Relaxed crystal structures

Cs2CuAuCl6 (I4/mmm), relaxed in r2SCAN+rVV10:
{"group": "I4/mmm", "cell": {"a": 7.112, "c": 10.665}, "sites": [["Cs", "4d", 0, 0.5, 0.25], ["Au", "2a", 0, 0, 0], ["Cu", "2b", 0, 0, 0.5], ["Cl", "8h", 0.2346, 0.2346, 0], ["Cl", "4e", 0, 0, 0.2963]]}

Cs2AgAuCl6 (P4/mmm), relaxed in r2SCAN+rVV10:
{"group": "P4/mmm", "cell": {"a": 7.247, "c": 10.606}, "sites": [["Cs", "4i", 0, 0.5, 0.2531], ["Au", "1a", 0, 0, 0], ["Au", "1c", 0.5, 0.5, 0], ["Ag", "1b", 0, 0, 0.5], ["Ag", "1d", 0.5, 0.5, 0.5], ["Cl", "4j", 0.2302, 0.2302, 0], ["Cl", "4k", 0.2615, 0.2615, 0.5], ["Cl", "2g", 0, 0, 0.2738], ["Cl", "2h", 0.5, 0.5, 0.2204]]}

Cs2AgPtCl6 (P4/mmm), relaxed in r2SCAN+rVV10:
{"group": "P4/mmm", "cell": {"a": 7.189, "c": 10.323}, "sites": [["Cs", "4i", 0, 0.5, 0.2532], ["Pt", "1a", 0, 0, 0], ["Pt", "1b", 0, 0, 0.5], ["Ag", "1c", 0.5, 0.5, 0], ["Ag", "1d", 0.5, 0.5, 0.5], ["Cl", "4j", 0.2316, 0.2316, 0], ["Cl", "4k", 0.2298, 0.2298, 0.5], ["Cl", "2g", 0, 0, 0.2316], ["Cl", "2h", 0.5, 0.5, 0.2466]]}

Cs2NaPdCl6 (P4/mmm), relaxed in r2SCAN+rVV10:
{"group": "P4/mmm", "cell": {"a": 7.238, "c": 10.399}, "sites": [["Cs", "4i", 0, 0.5, 0.2536], ["Pd", "1a", 0, 0, 0], ["Pd", "1b", 0, 0, 0.5], ["Na", "1c", 0.5, 0.5, 0], ["Na", "1d", 0.5, 0.5, 0.5], ["Cl", "4j", 0.2275, 0.2275, 0], ["Cl", "4k", 0.227, 0.227, 0.5], ["Cl", "2g", 0, 0, 0.2338], ["Cl", "2h", 0.5, 0.5, 0.2487]]}

Cs2LiPdCl6 (P4/mmm), relaxed in r2SCAN+rVV10:
{"group": "P4/mmm", "cell": {"a": 7.144, "c": 10.106}, "sites": [["Cs", "4i", 0, 0.5, 0.2521], ["Pd", "1a", 0, 0, 0], ["Pd", "1b", 0, 0, 0.5], ["Li", "1c", 0.5, 0.5, 0], ["Li", "1d", 0.5, 0.5, 0.5], ["Cl", "4j", 0.2316, 0.2316, 0], ["Cl", "4k", 0.2317, 0.2317, 0.5], ["Cl", "2g", 0, 0, 0.239], ["Cl", "2h", 0.5, 0.5, 0.2458]]}

Cs2LiPtCl6 (P4/mmm), relaxed in r2SCAN+rVV10:
{"group": "P4/mmm", "cell": {"a": 7.117, "c": 10.285}, "sites": [["Cs", "4i", 0, 0.5, 0.2532], ["Pt", "1a", 0, 0, 0], ["Pt", "1b", 0, 0, 0.5], ["Li", "1c", 0.5, 0.5, 0], ["Li", "1d", 0.5, 0.5, 0.5], ["Cl", "4j", 0.232, 0.232, 0], ["Cl", "4k", 0.2315, 0.2315, 0.5], ["Cl", "2g", 0, 0, 0.2328], ["Cl", "2h", 0.5, 0.5, 0.2448]]}

Cs2NaPdCl6 (I4/mmm), relaxed in r2SCAN+rVV10:
{"group": "I4/mmm", "cell": {"a": 10.238, "c": 10.399}, "sites": [["Cs", "8f", 0.25, 0.25, 0.25], ["Pd", "2a", 0, 0, 0], ["Pd", "2b", 0, 0, 0.5], ["Na", "4c", 0, 0.5, 0], ["Cl", "4e", 0, 0, 0.234], ["Cl", "4d", 0, 0.5, 0.25], ["Cl", "8i", 0.2273, 0, 0], ["Cl", "8j", 0.2729, 0.5, 0]]}

Cs2NaPdCl6 (I4/mmm), relaxed in r2SCAN+rVV10:
{"group": "I4/mmm", "cell": {"a": 7.205, "c": 10.499}, "sites": [["Cs", "4d", 0, 0.5, 0.25], ["Pd", "2a", 0, 0, 0], ["Na", "2b", 0, 0, 0.5], ["Cl", "8h", 0.2301, 0.2301, 0], ["Cl", "4e", 0, 0, 0.2455]]}
